Relaxed structures from a DFT study of Na on Ta's site in Ta2O5 (C2/c)

They can include metastable forms and reference structures, such as a clean host or a free molecule. Learned potentials proposed many of the starting structures, and made any amorphous part.

A periodic cell (NaO50Ta19, charge -4), relaxed in r2SCAN:
70
Lattice="6.4114 -7.3006 0.0282 -7.7548 -2.4335 5.341 -5.068 -7.3006 -5.3974" pbc="T T T"
Ta -0.671 -13.464 -4.132
O -5.59 -7.065 -4.056
Ta -3.632 -11.013 -3.932
Na -3.64 -6.17 -3.929
O -1.818 -14.949 -3.35
O -1.765 -10.093 -3.412
O -4.285 -9.444 -2.854
O 2.027 -11.745 -2.831
O -7.154 -9.982 -2.578
O -0.726 -12.457 -2.523
O -0.772 -7.579 -2.545
O -3.252 -11.775 -2.064
O 3.145 -9.344 -1.986
O -3.258 -6.97 -1.822
Ta -1.448 -11.001 -1.47
Ta -7.849 -8.484 -1.464
Ta -1.526 -6.06 -1.478
O -6.094 -12.582 -1.402
Ta 2.08 -10.922 -1.301
O 0.295 -10.185 -1.326
Ta -4.285 -8.484 -1.288
O -6.077 -7.785 -1.327
O 0.317 -5.389 -1.31
Ta -4.391 -13.508 -1.201
Ta 2.079 -6.046 -1.236
O -8.815 -11.865 -0.778
O -2.434 -14.245 -0.677
O -2.456 -9.389 -0.689
O 3.94 -6.94 -0.681
O -2.471 -4.5 -0.682
O -5.056 -14.93 -0.44
O 1.466 -7.61 -0.171
O -4.949 -9.995 -0.146
O -4.967 -5.119 -0.146
O 1.437 -2.725 -0.132
O -7.831 -14.342 0.112
O -1.432 -11.875 0.146
O -7.803 -9.456 0.098
O -1.447 -2.18 0.102
O -1.41 -7.013 0.158
O -10.229 -10.229 0.54
O -3.961 -12.523 0.666
O -3.964 -7.646 0.712
O 2.399 -5.211 0.652
O -3.938 -2.748 0.744
Ta -8.569 -10.952 1.211
Ta -2.099 -8.521 1.202
Ta -8.546 -6.107 1.237
Ta -2.151 -3.649 1.247
O -6.734 -11.665 1.269
O -6.742 -6.784 1.323
O -0.358 -4.344 1.332
Ta -4.987 -10.967 1.417
O -0.333 -9.244 1.367
Ta -4.978 -6.072 1.429
Ta 1.435 -8.484 1.462
O -3.125 -10.061 1.991
O -3.102 -5.221 1.977
O -9.393 -7.576 2.068
O -5.654 -9.46 2.518
O 0.792 -6.948 2.452
O -5.593 -4.606 2.559
O -2.116 -7.578 2.798
O -8.504 -5.072 2.775
O -4.626 -6.968 3.354
O -4.616 -2.077 3.357
Ta -2.78 -10.903 3.931
Ta -2.744 -6.083 3.94
O -1 -10.217 4.009
Ta -5.645 -3.607 4.177

A periodic cell (NaO50Ta19, charge -2), relaxed in r2SCAN:
70
Lattice="6.4114 -7.3006 0.0282 -7.7548 -2.4335 5.341 -5.068 -7.3006 -5.3974" pbc="T T T"
Ta -0.72 -13.459 -4.163
O -5.672 -7.125 -4.141
Ta -3.609 -10.979 -3.952
Na -3.741 -6.344 -3.95
O -1.858 -14.946 -3.351
O -1.737 -10.075 -3.395
O -4.274 -9.453 -2.85
O 2.867 -11.745 -2.826
O -0.818 -7.444 -2.654
O -7.172 -9.965 -2.571
O -0.678 -12.492 -2.524
O -3.186 -11.795 -2.067
O 3.134 -9.297 -1.941
O -3.271 -6.989 -1.793
Ta -1.444 -10.996 -1.552
O 0.44 -10.341 -1.491
Ta -7.844 -8.448 -1.483
O -6.116 -12.579 -1.41
Ta -1.543 -6.136 -1.367
O 0.262 -5.359 -1.382
Ta -4.292 -8.513 -1.266
O -6.071 -7.777 -1.341
Ta -4.426 -13.504 -1.163
Ta 2.029 -6.025 -1.242
Ta 2.207 -10.885 -1.133
O -8.82 -11.864 -0.788
O -2.412 -9.406 -0.696
O 3.896 -6.933 -0.698
O -2.464 -14.256 -0.624
O -2.424 -4.541 -0.569
O -5.092 -14.902 -0.376
O 1.421 -7.589 -0.172
O -4.942 -5.17 -0.198
O 1.438 -2.734 -0.157
O -4.948 -10.004 -0.135
O -7.844 -14.333 0.125
O -7.782 -9.454 0.066
O -1.447 -2.214 0.13
O -1.403 -11.821 0.159
O -1.386 -7.048 0.207
O -10.234 -10.238 0.493
O -3.958 -12.471 0.635
O 2.386 -5.208 0.641
O -3.944 -2.781 0.629
O -3.957 -7.674 0.725
Ta -8.559 -10.918 1.14
Ta -2.124 -8.597 1.249
Ta -8.528 -5.929 1.179
O -6.741 -11.691 1.292
O -0.334 -9.277 1.344
O -6.811 -6.791 1.317
Ta -2.08 -3.699 1.304
Ta -5.002 -6.108 1.414
O -0.318 -4.381 1.38
Ta -5.021 -10.944 1.454
Ta 1.391 -8.436 1.483
O -3.134 -10.086 2.018
O -3.127 -5.231 1.979
O -9.909 -7.322 2.219
O -5.686 -9.433 2.504
O 0.74 -6.958 2.472
O -5.606 -4.618 2.504
O -2.12 -7.601 2.808
O -8.524 -5.056 2.791
O -4.651 -6.968 3.337
O -4.623 -2.086 3.314
Ta -2.759 -6.101 3.932
Ta -2.781 -10.883 4.003
O -0.994 -10.218 3.993
Ta -5.642 -3.615 4.121

A periodic cell (NaO50Ta19), relaxed in r2SCAN:
70
Lattice="6.4114 -7.3006 0.0282 -7.7548 -2.4335 5.341 -5.068 -7.3006 -5.3974" pbc="T T T"
O 0.954 -14.187 -4.425
Ta -0.867 -13.331 -4.126
Ta -3.646 -10.852 -4.019
Na -3.445 -6.102 -3.887
O -1.752 -10.086 -3.394
O -1.779 -14.899 -3.345
O 2.005 -11.759 -2.871
O -4.248 -9.376 -2.905
O -0.733 -12.428 -2.533
O -7.161 -9.98 -2.537
O -0.747 -7.556 -2.506
O -3.263 -11.744 -2.094
O 3.144 -9.378 -1.995
O -3.23 -6.941 -1.813
Ta -1.332 -10.849 -1.448
Ta -7.81 -8.487 -1.447
O -6.057 -7.728 -1.421
Ta -1.464 -6.054 -1.414
Ta -4.111 -13.189 -1.311
O -5.978 -12.805 -1.255
Ta 2.13 -11.027 -1.301
O 0.379 -10.146 -1.267
Ta -4.265 -8.428 -1.291
Ta 2.09 -6.054 -1.273
O 0.349 -5.349 -1.257
O -8.785 -11.839 -0.809
O -2.431 -9.371 -0.706
O 3.921 -6.933 -0.692
O -2.576 -14.302 -0.609
O -2.452 -4.484 -0.646
O -6.198 -16.224 -0.354
O 1.402 -2.728 -0.252
O -4.946 -10.011 -0.218
O -4.955 -5.169 -0.168
O 1.461 -7.541 -0.089
O -7.878 -14.29 0.137
O -1.479 -11.895 0.06
O -7.778 -9.415 0.129
O -1.459 -2.148 0.132
O -1.404 -7.008 0.212
O -10.219 -10.237 0.542
O -3.982 -12.566 0.678
O -3.961 -7.671 0.7
O 2.463 -5.184 0.709
O -3.931 -2.746 0.764
Ta -8.548 -10.902 1.246
Ta -2.099 -8.535 1.222
O -6.745 -11.66 1.25
O -6.726 -6.774 1.308
Ta -8.5 -6.058 1.301
Ta -2.131 -3.65 1.272
Ta -5.009 -10.945 1.359
O -0.333 -9.268 1.389
Ta -4.953 -6.097 1.425
O -0.323 -4.317 1.393
Ta 1.435 -8.542 1.455
O -3.153 -10.066 1.972
O -3.07 -5.227 2.001
O -9.348 -7.495 2.152
O -5.68 -9.478 2.508
O -5.579 -4.567 2.505
O 0.787 -7.068 2.679
O -2.098 -7.618 2.84
O -8.363 -4.948 2.797
O -4.61 -6.96 3.358
O -4.594 -2.06 3.376
Ta -2.953 -10.971 3.918
Ta -2.704 -6.123 3.918
Ta -5.442 -3.664 4.136
O -1.008 -10.102 4.189

A periodic cell (NaO50Ta19, charge +2), relaxed in r2SCAN:
70
Lattice="6.4114 -7.3006 0.0282 -7.7548 -2.4335 5.341 -5.068 -7.3006 -5.3974" pbc="T T T"
Ta -0.842 -13.604 -4.07
Ta -3.51 -10.868 -4.079
O -5.568 -6.936 -4.054
Na -3.492 -6.335 -4.001
O -1.715 -10.139 -3.408
O -1.85 -15.029 -3.309
O 1.506 -12.002 -3.207
O -4.212 -9.4 -2.958
O -7.147 -10.028 -2.577
O -0.848 -12.485 -2.548
O -0.791 -7.603 -2.544
O -3.268 -11.751 -2.089
O 3.158 -9.461 -2.027
O -3.27 -6.945 -1.821
Ta -1.491 -6.111 -1.487
Ta -1.347 -10.929 -1.442
O 0.441 -10.258 -1.386
Ta -7.83 -8.56 -1.445
O -6.086 -7.82 -1.365
Ta -4.134 -13.164 -1.297
O -6.023 -12.819 -1.309
Ta -4.278 -8.487 -1.342
O 0.339 -5.396 -1.33
Ta 2.097 -6.029 -1.236
Ta 2.219 -10.797 -0.971
O -8.749 -11.977 -0.771
O -2.636 -14.357 -0.655
O -2.422 -9.405 -0.737
O 4.004 -6.905 -0.67
O -2.429 -4.474 -0.657
O -4.925 -5.187 -0.277
O 1.402 -2.807 -0.33
O -4.906 -10.046 -0.216
O 1.504 -7.533 -0.059
O -1.51 -11.941 0.072
O -7.782 -9.473 0.136
O -1.423 -2.115 0.115
O -1.41 -7.002 0.193
O -7.564 -14.312 0.305
O -10.195 -10.348 0.441
O 2.554 -5.14 0.618
O -4.021 -12.61 0.658
O -3.958 -7.697 0.685
O -3.972 -2.758 0.688
O -6.385 -13.877 0.974
Ta -8.527 -10.962 1.195
Ta -2.118 -8.499 1.178
O -6.778 -6.838 1.245
Ta -1.901 -3.62 1.203
O -6.704 -11.658 1.289
O -0.357 -9.307 1.279
Ta -8.57 -6.127 1.283
Ta -5.042 -6.145 1.321
Ta -4.958 -10.899 1.41
O -0.212 -4.377 1.386
Ta 1.315 -8.472 1.528
O -2.973 -5.228 1.918
O -3.123 -10.104 1.991
O -9.49 -7.554 2.106
O -5.495 -4.639 2.424
O -5.644 -9.481 2.537
O 0.704 -7.066 2.666
O -8.45 -5.068 2.785
O -2.076 -7.699 2.863
O -4.562 -6.975 3.295
O -4.607 -2.131 3.313
Ta -2.742 -6.015 3.626
Ta -2.697 -10.85 3.873
O -0.933 -10.191 4.005
Ta -5.597 -3.675 4.06

A periodic cell (NaO50Ta19, charge +4, atomic moments summing to 1.7 μB), relaxed in r2SCAN:
70
Lattice="6.4114 -7.3006 0.0282 -7.7548 -2.4335 5.341 -5.068 -7.3006 -5.3974" pbc="T T T"
Ta -0.66 -13.47 -4.117
O -5.55 -7.026 -4.057
Ta -3.59 -10.904 -4.013
O -1.755 -10.025 -3.364
O -1.953 -14.905 -3.281
O -3.32 -7.4 -3.226
O 2.122 -11.826 -2.889
O -4.333 -9.475 -2.802
O -0.711 -12.445 -2.519
O -7.264 -10.004 -2.515
O -0.758 -7.536 -2.488
O -3.247 -11.751 -2.094
O -3.365 -7.008 -2.044
O 3.223 -9.375 -1.94
Ta -1.233 -10.973 -1.48
Ta -1.19 -5.882 -1.492
Ta -8.007 -8.525 -1.444
O -6.058 -12.621 -1.3
Ta 2.213 -11.074 -1.328
O 0.442 -10.202 -1.274
O 0.502 -5.181 -1.274
Ta -4.21 -13.006 -1.181
O -6.22 -7.896 -1.225
Ta 2.233 -6.042 -1.192
Ta -4.555 -8.804 -1.1
O -8.888 -11.794 -0.664
O -2.462 -9.433 -0.715
O -2.381 -4.519 -0.663
O -2.744 -14.31 -0.643
O 3.975 -6.961 -0.648
O -5.043 -10.284 -0.165
O -4.887 -5.268 -0.246
O 1.458 -7.523 -0.145
O 1.49 -2.498 -0.081
O -7.747 -14.366 0.096
O -1.49 -11.936 0.079
O -1.478 -7.001 0.068
O -8.271 -9.484 0.168
O -1.405 -2.188 0.176
Na -5.227 -15.387 0.639
O -3.971 -7.767 0.597
O 2.458 -5.111 0.641
O -4.011 -12.582 0.705
O -3.914 -2.793 0.716
Ta -2.02 -8.582 0.959
Ta -8.333 -11.026 1.342
O -0.311 -9.243 1.291
Ta 1.531 -8.603 1.343
O -6.698 -6.828 1.302
Ta -4.899 -6.186 1.327
Ta -8.46 -6.104 1.269
Ta -2.067 -3.684 1.295
O -6.649 -11.705 1.438
O -0.285 -4.352 1.383
Ta -4.853 -10.932 1.691
O -3.104 -10.013 2.012
O -3.087 -5.261 2.003
O -9.36 -7.584 2.096
O -5.677 -4.646 2.35
O -5.665 -9.406 2.514
O 0.535 -7.055 2.671
O -8.446 -5.052 2.791
O -1.752 -7.543 2.881
O -4.429 -7.006 3.303
O -4.723 -2.098 3.339
O -0.476 -7.773 3.462
Ta -5.614 -3.735 3.877
Ta -2.66 -10.926 4.016
Ta -2.799 -5.987 4.005
O -0.903 -10.194 4.076

A periodic cell (NaO50Ta19, charge -3, atomic moments summing to 0.8 μB), relaxed in r2SCAN:
70
Lattice="6.4114 -7.3006 0.0282 -7.7548 -2.4335 5.341 -5.068 -7.3006 -5.3974" pbc="T T T"
Ta -0.687 -13.462 -4.126
O -5.609 -7.071 -4.055
Ta -3.621 -10.969 -3.962
Na -3.645 -6.207 -3.933
O -1.769 -10.096 -3.404
O -1.859 -14.93 -3.345
O 2.035 -11.747 -2.88
O -4.283 -9.451 -2.85
O -7.165 -9.966 -2.597
O -0.735 -12.446 -2.52
O -0.77 -7.587 -2.549
O -3.261 -11.786 -2.06
O 3.15 -9.356 -1.986
O -3.259 -6.978 -1.818
Ta -1.398 -10.969 -1.46
Ta -7.855 -8.47 -1.462
Ta -1.519 -6.077 -1.486
O -6.088 -12.559 -1.412
Ta -4.327 -13.303 -1.256
Ta 2.119 -10.959 -1.328
O 0.331 -10.189 -1.309
Ta -4.288 -8.486 -1.278
O -6.078 -7.79 -1.326
O 0.315 -5.382 -1.309
Ta 2.077 -6.026 -1.223
O -8.823 -11.875 -0.78
O -2.453 -14.24 -0.673
O -2.448 -9.394 -0.691
O 3.928 -6.945 -0.675
O -2.468 -4.507 -0.686
O -5.083 -14.879 -0.455
O -4.963 -5.14 -0.172
O 1.421 -2.736 -0.167
O -4.942 -10.005 -0.137
O 1.441 -7.571 -0.115
O -7.82 -14.344 0.111
O -1.456 -11.879 0.137
O -7.809 -9.454 0.094
O -1.449 -2.191 0.097
O -1.409 -7.017 0.161
O -10.237 -10.243 0.529
O -3.994 -12.558 0.659
O -3.961 -7.655 0.713
O 2.398 -5.201 0.666
O -3.945 -2.767 0.728
Ta -8.568 -10.949 1.199
Ta -2.098 -8.52 1.203
Ta -8.526 -6.117 1.247
Ta -2.118 -3.661 1.248
O -6.738 -11.668 1.266
O -6.733 -6.789 1.328
O -0.338 -4.359 1.349
Ta -5.001 -10.95 1.444
O -0.332 -9.245 1.375
Ta 1.461 -8.552 1.442
Ta -4.965 -6.067 1.413
O -3.131 -10.062 1.997
O -3.098 -5.223 1.972
O -9.396 -7.581 2.065
O -5.674 -9.47 2.543
O -5.591 -4.599 2.534
O 0.74 -7.04 2.599
O -2.11 -7.577 2.806
O -8.503 -5.063 2.771
O -4.623 -6.964 3.357
O -4.616 -2.082 3.367
Ta -2.775 -10.896 3.934
Ta -2.753 -6.091 3.937
O -0.994 -10.203 4.019
Ta -5.641 -3.614 4.153

A periodic cell (NaO50Ta19, charge -1, atomic moments summing to 0.9 μB), relaxed in r2SCAN:
70
Lattice="6.4114 -7.3006 0.0282 -7.7548 -2.4335 5.341 -5.068 -7.3006 -5.3974" pbc="T T T"
O 0.97 -13.932 -4.383
Ta -0.939 -13.302 -4.111
Ta -3.653 -10.844 -4.001
Na -3.391 -6.148 -3.825
O -1.767 -14.913 -3.353
O -1.764 -10.101 -3.379
O 2.049 -11.749 -2.88
O -4.263 -9.37 -2.892
O -0.768 -12.436 -2.503
O -7.152 -9.993 -2.545
O -0.766 -7.599 -2.529
O -3.289 -11.748 -2.071
O 3.166 -9.356 -1.999
O -3.232 -6.961 -1.774
Ta -7.82 -8.52 -1.457
Ta -1.334 -10.848 -1.42
O -6.064 -7.749 -1.407
Ta -1.448 -6.088 -1.425
Ta -4.138 -13.209 -1.317
Ta 2.179 -10.983 -1.326
O 0.389 -10.169 -1.274
Ta -4.276 -8.447 -1.254
Ta 2.107 -6.07 -1.29
O 0.358 -5.377 -1.271
O -5.998 -12.836 -1.242
O -8.779 -11.815 -0.816
O -2.428 -9.376 -0.7
O 3.935 -6.922 -0.685
O -2.42 -4.485 -0.668
O -2.588 -14.325 -0.638
O -4.923 -10.029 -0.182
O -4.92 -5.149 -0.181
O 1.442 -2.756 -0.241
O -6.13 -15.77 -0.106
O 1.473 -7.561 -0.11
O -1.479 -11.903 0.079
O -7.787 -9.422 0.131
O -1.426 -2.124 0.144
O -8.016 -14.209 0.177
O -1.39 -7.014 0.214
O -10.234 -10.262 0.518
O -3.987 -12.605 0.665
O -3.951 -7.679 0.712
O 2.4 -5.206 0.727
O -3.918 -2.748 0.755
Ta -8.557 -10.942 1.204
Ta -2.122 -3.65 1.249
O -6.738 -11.668 1.254
O -0.327 -9.264 1.347
Ta -2.106 -8.517 1.252
O -6.71 -6.785 1.284
Ta -8.507 -6.116 1.275
Ta -4.988 -10.989 1.399
Ta 1.431 -8.552 1.439
Ta -4.951 -6.068 1.409
O -0.324 -4.326 1.394
O -3.138 -10.076 1.975
O -3.052 -5.224 1.984
O -9.317 -7.582 2.119
O -5.681 -9.483 2.495
O -5.552 -4.59 2.5
O 0.792 -7.068 2.647
O -2.112 -7.606 2.849
O -8.493 -5.076 2.784
O -4.612 -6.968 3.353
O -4.597 -2.061 3.358
Ta -2.801 -10.906 3.926
O -0.98 -10.282 3.93
Ta -2.762 -6.086 3.949
Ta -5.597 -3.598 4.107

A periodic cell (NaO50Ta19, charge +1, atomic moments summing to 0.9 μB), relaxed in r2SCAN:
70
Lattice="6.4114 -7.3006 0.0282 -7.7548 -2.4335 5.341 -5.068 -7.3006 -5.3974" pbc="T T T"
Ta -0.764 -13.598 -4.085
Ta -3.511 -10.874 -4.08
O -5.588 -7.039 -4.044
Na -3.544 -6.331 -3.997
O -1.73 -10.128 -3.406
O -1.862 -15.001 -3.309
O 1.622 -11.909 -3.183
O -4.227 -9.419 -2.941
O -7.148 -10.017 -2.594
O -0.783 -7.599 -2.555
O -0.828 -12.486 -2.525
O -3.285 -11.754 -2.088
O 3.151 -9.456 -2.03
O -3.27 -6.956 -1.831
Ta -1.332 -10.969 -1.462
Ta -7.824 -8.549 -1.468
Ta -1.496 -6.117 -1.501
O 0.427 -10.236 -1.365
O -6.081 -7.82 -1.354
Ta -4.14 -13.16 -1.288
O -6.024 -12.793 -1.317
Ta -4.27 -8.501 -1.337
O 0.33 -5.391 -1.329
Ta 2.09 -6.02 -1.226
Ta 2.205 -10.801 -0.993
O -8.769 -11.969 -0.774
O -2.638 -14.352 -0.656
O -2.428 -9.413 -0.728
O 3.991 -6.914 -0.672
O -2.446 -4.492 -0.662
O -4.935 -5.186 -0.266
O 1.39 -2.796 -0.322
O -4.918 -10.04 -0.203
O 1.49 -7.527 -0.062
O -1.5 -11.938 0.083
O -7.8 -9.471 0.113
O -1.438 -2.151 0.086
O -1.412 -7.004 0.181
O -7.542 -14.323 0.301
O -10.206 -10.333 0.446
O 2.532 -5.133 0.615
O -4.006 -12.595 0.657
O -3.956 -7.693 0.688
O -3.982 -2.756 0.671
O -6.254 -13.955 0.931
Ta -8.525 -10.965 1.184
Ta -2.113 -8.515 1.159
O -6.777 -6.833 1.248
Ta -1.917 -3.633 1.195
O -6.711 -11.64 1.284
O -0.348 -9.297 1.292
Ta -8.572 -6.121 1.279
Ta -5.035 -6.144 1.332
Ta -4.981 -10.895 1.42
O -0.222 -4.379 1.376
Ta 1.331 -8.453 1.533
O -2.976 -5.233 1.947
O -3.119 -10.103 2
O -9.489 -7.557 2.095
O -5.504 -4.64 2.432
O -5.641 -9.468 2.545
O 0.685 -7.067 2.678
O -2.085 -7.693 2.845
O -8.456 -5.068 2.783
O -4.572 -6.973 3.304
O -4.608 -2.132 3.31
Ta -2.737 -6.036 3.668
Ta -2.698 -10.84 3.879
O -0.934 -10.187 4.011
Ta -5.59 -3.667 4.069

A periodic cell (NaO50Ta19, charge +3, atomic moments summing to 0.9 μB), relaxed in r2SCAN:
70
Lattice="6.4114 -7.3006 0.0282 -7.7548 -2.4335 5.341 -5.068 -7.3006 -5.3974" pbc="T T T"
Ta -0.667 -13.466 -4.121
Ta -3.62 -10.917 -4.012
O -5.574 -7.037 -4.021
O -2.816 -7.69 -3.497
O -1.968 -14.895 -3.271
O -1.769 -10.034 -3.336
O 2.105 -11.799 -2.904
O -4.406 -9.556 -2.791
O -0.72 -12.448 -2.516
O -7.281 -9.995 -2.524
O -0.509 -7.532 -2.389
O -3.064 -7.25 -2.234
O -3.268 -11.789 -2.084
O 3.198 -9.354 -1.972
Ta -1.249 -10.982 -1.475
Ta -1.249 -5.936 -1.469
Ta -8.001 -8.52 -1.448
O -6.079 -12.591 -1.296
Ta 2.209 -11.041 -1.346
O 0.425 -10.204 -1.271
O -6.216 -7.863 -1.256
O 0.457 -5.199 -1.259
Ta -4.24 -13.031 -1.169
Ta -4.504 -8.681 -1.202
Ta 2.197 -6.015 -1.186
O -8.935 -11.763 -0.657
O -2.442 -9.435 -0.707
O -2.416 -4.527 -0.663
O -2.756 -14.318 -0.627
O 3.961 -6.945 -0.643
O -4.978 -10.152 -0.158
O -4.909 -5.237 -0.247
O 1.458 -7.519 -0.129
O 1.452 -2.541 -0.099
O -7.774 -14.336 0.107
O -1.5 -11.948 0.083
O -1.477 -6.999 0.111
O -8.214 -9.454 0.179
O -1.441 -2.189 0.156
O -3.944 -7.707 0.58
O -4.023 -12.561 0.705
O 2.44 -5.117 0.652
O -3.935 -2.785 0.715
Na -11.518 -8.289 0.826
Ta -2.054 -8.604 0.983
O -0.326 -9.232 1.319
O -6.701 -6.819 1.309
Ta -4.904 -6.16 1.321
Ta -8.473 -6.114 1.277
Ta -2.086 -3.68 1.28
O -6.696 -11.646 1.389
Ta -8.416 -10.934 1.408
Ta 1.514 -8.595 1.356
O -0.316 -4.373 1.361
Ta -4.924 -10.905 1.612
O -3.105 -9.995 2.021
O -3.11 -5.24 2.015
O -9.359 -7.599 2.105
O -5.698 -4.623 2.354
O -5.636 -9.38 2.519
O 0.528 -7.049 2.664
O -8.467 -5.049 2.787
O -1.779 -7.525 2.905
O -4.454 -6.979 3.319
O -4.736 -2.096 3.363
O -0.502 -7.762 3.48
Ta -5.651 -3.729 3.893
Ta -2.712 -10.91 3.991
Ta -2.832 -5.947 4.03
O -0.942 -10.195 4.083

A periodic cell (NaO50Ta19, charge +4, atomic moments summing to 1.7 μB), relaxed in r2SCAN:
70
Lattice="6.4114 -7.3006 0.0282 -7.7548 -2.4335 5.341 -5.068 -7.3006 -5.3974" pbc="T T T"
Ta -0.935 -13.287 -4.088
Ta -3.607 -10.741 -3.929
O -5.355 -6.803 -3.651
O -1.865 -14.902 -3.322
O -1.757 -10.1 -3.337
O 2.001 -12.205 -2.847
O -4.238 -9.303 -2.815
O -7.177 -9.975 -2.551
O -4.697 -6.233 -2.638
O -0.764 -12.422 -2.487
O -0.975 -7.551 -2.459
O -3.252 -11.718 -2.039
O 3.115 -9.524 -1.979
O -4.94 -14.894 -1.678
Ta -1.354 -10.881 -1.382
Ta -7.884 -8.519 -1.431
Ta -1.211 -5.951 -1.393
O -6.021 -12.646 -1.298
O 0.441 -10.258 -1.263
O -6.107 -7.867 -1.236
Ta 2.227 -6.093 -1.201
O 0.483 -5.276 -1.181
Ta -4.178 -12.996 -1.064
Ta 2.169 -11.029 -1.051
Ta -4.478 -8.843 -0.993
O -8.841 -11.914 -0.726
O -2.488 -9.407 -0.678
O -2.643 -14.294 -0.597
O 3.965 -6.973 -0.602
O -2.417 -4.547 -0.633
O -5.031 -10.364 -0.172
O -4.934 -5.27 -0.195
O 1.387 -2.776 -0.232
O 1.466 -7.549 -0.052
O -7.669 -14.462 0.122
O -1.551 -11.928 0.113
O -1.52 -7.032 0.118
O -7.836 -9.449 0.161
O -1.466 -2.186 0.152
O -10.287 -10.248 0.532
Na -11.387 -8.349 0.486
O -4 -7.742 0.615
O -3.961 -2.874 0.663
O -4.066 -12.657 0.808
O 2.503 -5.146 0.755
Ta -2.114 -8.533 1.24
Ta -8.635 -10.88 1.251
Ta -8.467 -6.173 1.32
Ta -1.989 -3.709 1.317
O -6.812 -11.713 1.419
O -0.314 -9.217 1.364
Ta 1.495 -8.659 1.413
O -6.699 -6.834 1.378
Ta -4.94 -6.101 1.502
O -0.24 -4.37 1.476
Ta -5.108 -11.055 1.679
O -3.061 -5.234 2.013
O -3.174 -10.072 2.06
O -9.411 -7.578 2.173
O -5.592 -4.591 2.465
O -5.735 -9.468 2.553
O 0.709 -7.013 2.643
O -2.112 -7.563 2.806
O -8.436 -5.063 2.811
O -4.613 -2.109 3.328
O -4.565 -6.998 3.364
Ta -2.669 -10.922 3.949
Ta -2.719 -6.086 3.986
Ta -5.598 -3.685 4.136
O -0.956 -10.162 4.181

A periodic cell (NaO50Ta19, charge +3, atomic moments summing to 0.8 μB), relaxed in r2SCAN:
70
Lattice="6.4114 -7.3006 0.0282 -7.7548 -2.4335 5.341 -5.068 -7.3006 -5.3974" pbc="T T T"
Ta -0.984 -13.543 -4.068
Ta -3.536 -10.827 -4.055
Na -3.455 -6.294 -4.051
O -5.561 -7.013 -4.013
O -1.713 -10.151 -3.398
O -1.868 -15.01 -3.304
O 1.552 -11.975 -3.209
O -4.225 -9.386 -2.954
O -0.838 -12.515 -2.553
O -7.159 -10.027 -2.568
O -0.789 -7.615 -2.526
O -3.248 -11.75 -2.099
O 3.166 -9.46 -2.033
O -3.283 -6.93 -1.838
Ta -1.493 -6.117 -1.491
Ta -1.356 -10.899 -1.419
O 0.445 -10.281 -1.413
Ta -7.845 -8.576 -1.435
O -6.09 -7.791 -1.422
Ta -4.136 -13.157 -1.307
O -6.018 -12.815 -1.314
Ta -4.295 -8.469 -1.33
Ta 2.09 -6.032 -1.266
O 0.344 -5.394 -1.348
Ta 2.231 -10.799 -0.969
O -8.75 -11.995 -0.753
O -2.644 -14.359 -0.652
O -2.425 -9.4 -0.739
O 4.047 -6.895 -0.651
O -2.425 -4.469 -0.652
O -4.919 -5.192 -0.276
O 1.4 -2.821 -0.33
O -4.913 -10.039 -0.225
O 1.511 -7.521 -0.059
O -1.485 -11.942 0.071
O -7.78 -9.465 0.15
O -1.423 -2.099 0.127
O -1.413 -6.99 0.2
O -7.507 -14.385 0.31
O -10.196 -10.353 0.454
O 2.56 -5.146 0.629
O -4.009 -12.608 0.651
O -3.96 -7.698 0.674
O -3.98 -2.743 0.696
O -6.368 -13.914 0.982
Ta -8.527 -10.969 1.204
Ta -2.121 -8.484 1.188
O -6.774 -6.85 1.221
Ta -1.898 -3.607 1.199
O -6.703 -11.673 1.285
O -0.371 -9.327 1.263
Ta -8.563 -6.134 1.267
Ta -5.043 -6.14 1.322
Ta -4.959 -10.905 1.399
O -0.212 -4.384 1.394
Ta 1.29 -8.472 1.52
O -2.967 -5.223 1.922
O -3.124 -10.1 1.99
O -9.489 -7.544 2.111
O -5.504 -4.638 2.429
O -5.644 -9.484 2.522
O 0.698 -7.062 2.659
O -8.428 -5.07 2.774
O -2.07 -7.712 2.88
O -4.565 -6.982 3.293
O -4.615 -2.124 3.321
Ta -2.737 -6.017 3.63
Ta -2.697 -10.867 3.852
O -0.941 -10.193 4.056
Ta -5.593 -3.68 4.066

A periodic cell (NaO50Ta19, charge -3, atomic moments summing to 0.8 μB), relaxed in r2SCAN:
70
Lattice="6.4114 -7.3006 0.0282 -7.7548 -2.4335 5.341 -5.068 -7.3006 -5.3974" pbc="T T T"
Ta -0.702 -13.461 -4.084
Ta -3.621 -10.955 -3.954
O -5.617 -7.066 -4.035
Na -3.67 -6.215 -3.85
O -1.777 -10.093 -3.376
O -1.85 -14.941 -3.308
O 2.02 -11.742 -2.817
O -4.28 -9.442 -2.817
O -0.742 -12.437 -2.488
O -7.171 -9.991 -2.536
O -0.781 -7.58 -2.514
O -3.258 -11.775 -2.014
O 3.15 -9.342 -1.953
O -3.267 -6.97 -1.774
Ta -7.84 -8.504 -1.451
Ta -1.394 -10.955 -1.425
Ta -1.523 -6.073 -1.448
Ta -4.301 -13.318 -1.324
O -6.087 -12.689 -1.32
Ta 2.111 -10.935 -1.281
O 0.326 -10.163 -1.277
O -6.09 -7.774 -1.302
O 0.307 -5.379 -1.263
Ta -4.292 -8.482 -1.244
Ta 2.061 -6.053 -1.199
O -2.525 -14.263 -0.658
O -8.822 -11.863 -0.744
O -2.46 -9.392 -0.655
O 3.922 -6.937 -0.638
O -2.47 -4.498 -0.641
O -4.759 -14.904 -0.332
O -4.971 -9.992 -0.119
O 1.452 -7.608 -0.138
O -4.968 -5.117 -0.124
O 1.407 -2.725 -0.145
O -7.826 -14.356 0.147
O -1.431 -11.893 0.15
O -7.829 -9.445 0.129
O -1.452 -2.182 0.138
O -1.42 -7.009 0.202
O -10.25 -10.244 0.563
O -3.95 -12.477 0.69
O 2.393 -5.193 0.694
O -3.975 -7.648 0.75
O -3.939 -2.748 0.775
Ta -8.57 -10.944 1.233
Ta -2.112 -8.512 1.245
O -6.744 -11.658 1.3
O -6.767 -6.769 1.334
Ta -8.581 -6.084 1.285
Ta -2.142 -3.671 1.272
O -0.343 -9.247 1.398
Ta -5.006 -6.07 1.446
O -0.349 -4.335 1.405
Ta -4.993 -10.959 1.452
Ta 1.43 -8.519 1.472
O -3.137 -10.049 2.033
O -3.099 -5.224 2.012
O -9.404 -7.563 2.12
O 0.753 -6.934 2.463
O -5.668 -9.448 2.553
O -5.596 -4.603 2.584
O -8.498 -5.051 2.812
O -2.106 -7.592 2.855
O -4.629 -6.965 3.39
O -4.637 -2.068 3.373
Ta -2.788 -10.886 3.979
Ta -2.81 -6.112 3.973
O -1.006 -10.184 4.053
Ta -5.654 -3.578 4.183
